Relaxed surfaces of Te4O9 (R-3)

Miller indices refer to the conventional cell with roughly a = 9.3 Å, c = 14.5 Å. A slab's termination, or an adsorbate's site, needn't be the most stable one. Unless it was free, the lattice is the bulk crystal's, which may come from another functional.

A (0001) slab with CO added as an adsorbate (CO37Te16), relaxed in r2SCAN with the first 26 atoms held:
54
Lattice="9.2659 0 0 -4.6329 8.0245 0 0 0 21.7317" pbc="T T F"
O -0.61 1.411 5.74
O 3.716 6.791 5.74
O -3.106 7.847 5.74
Te -1.387 3.214 5.974
Te 2.543 5.216 5.974
Te -1.156 7.619 5.974
O 3.671 1.488 6.13
O 6.142 2.435 6.13
O 4.086 4.101 6.13
O 1.291 3.575 6.486
O -2.182 5.119 6.486
O 0.892 7.355 6.486
Te 0 0 6.853
Te 4.633 2.675 7.336
O -0.936 3.222 7.816
O 2.31 5.603 7.816
O -1.375 7.224 7.816
O 7.756 0.277 8.058
O 0.994 1.169 8.058
O 5.148 6.579 8.058
Te 1.112 3.06 8.307
Te -2.539 5.532 8.307
Te 1.427 7.458 8.307
O 5.269 1.279 8.461
O 3.106 2.822 8.461
O 5.524 3.924 8.461
O -0.894 4.1 10.775
O 1.525 5.202 10.778
O -0.637 6.745 10.776
Te 3.203 0.565 10.93
Te 7.17 2.492 10.931
Te 3.519 4.962 10.932
O -0.517 1.445 11.177
O 3.636 6.853 11.175
O -3.126 7.745 11.176
O 6.002 0.8 11.42
O 2.322 2.421 11.422
O 5.564 4.794 11.425
Te -0.002 5.348 11.9
Te 4.629 8.022 12.379
O 3.737 0.668 12.751
O 6.816 2.902 12.754
O 3.337 4.449 12.754
O 0.543 3.921 13.107
O -1.516 5.586 13.102
O 0.952 6.537 13.113
Te 5.786 0.406 13.264
Te 2.087 2.807 13.265
Te 6.015 4.804 13.269
O 7.737 0.173 13.492
O 0.916 1.227 13.494
O 5.24 6.612 13.491
O -1.493 7.873 15.848
C -2.004 6.868 15.871

A (0001) slab with CO added as an adsorbate (CO37Te16), relaxed in r2SCAN with the first 26 atoms held:
54
Lattice="9.2659 0 0 -4.6329 8.0245 0 0 0 21.7317" pbc="T T F"
O -0.61 1.411 5.74
O 3.716 6.791 5.74
O -3.106 7.847 5.74
Te -1.387 3.214 5.974
Te 2.543 5.216 5.974
Te -1.156 7.619 5.974
O 3.671 1.488 6.13
O 6.142 2.435 6.13
O 4.086 4.101 6.13
O 1.291 3.575 6.486
O -2.182 5.119 6.486
O 0.892 7.355 6.486
Te 0 0 6.853
Te 4.633 2.675 7.336
O -0.936 3.222 7.816
O 2.31 5.603 7.816
O -1.375 7.224 7.816
O 7.756 0.277 8.058
O 0.994 1.169 8.058
O 5.148 6.579 8.058
Te 1.112 3.06 8.307
Te -2.539 5.532 8.307
Te 1.427 7.458 8.307
O 5.269 1.279 8.461
O 3.106 2.822 8.461
O 5.524 3.924 8.461
O 1.462 5.145 10.771
Te 3.457 5.068 10.834
O -0.653 6.739 10.785
Te 3.174 0.592 10.917
O -0.968 4.064 10.854
Te 7.141 2.43 10.965
O 3.47 6.946 11.032
O -3.165 7.882 11.053
O 5.621 5.065 11.258
O -0.56 1.483 11.418
O 2.313 2.469 11.436
O 5.96 0.853 11.534
Te -0.038 5.351 11.915
Te 4.588 7.924 12.471
O 3.509 4.563 12.671
O 3.655 0.638 12.77
O 6.545 3.019 12.774
O 0.54 3.953 13.136
Te 5.932 4.841 13.079
O -1.567 5.585 13.123
O 0.936 6.526 13.123
Te 2.049 2.771 13.28
Te 5.694 0.386 13.368
O 7.618 0.227 13.613
O 0.905 1.279 13.615
O 4.98 7.105 15.76
C 9.177 0.096 16.125
O -0.518 1.093 16.531
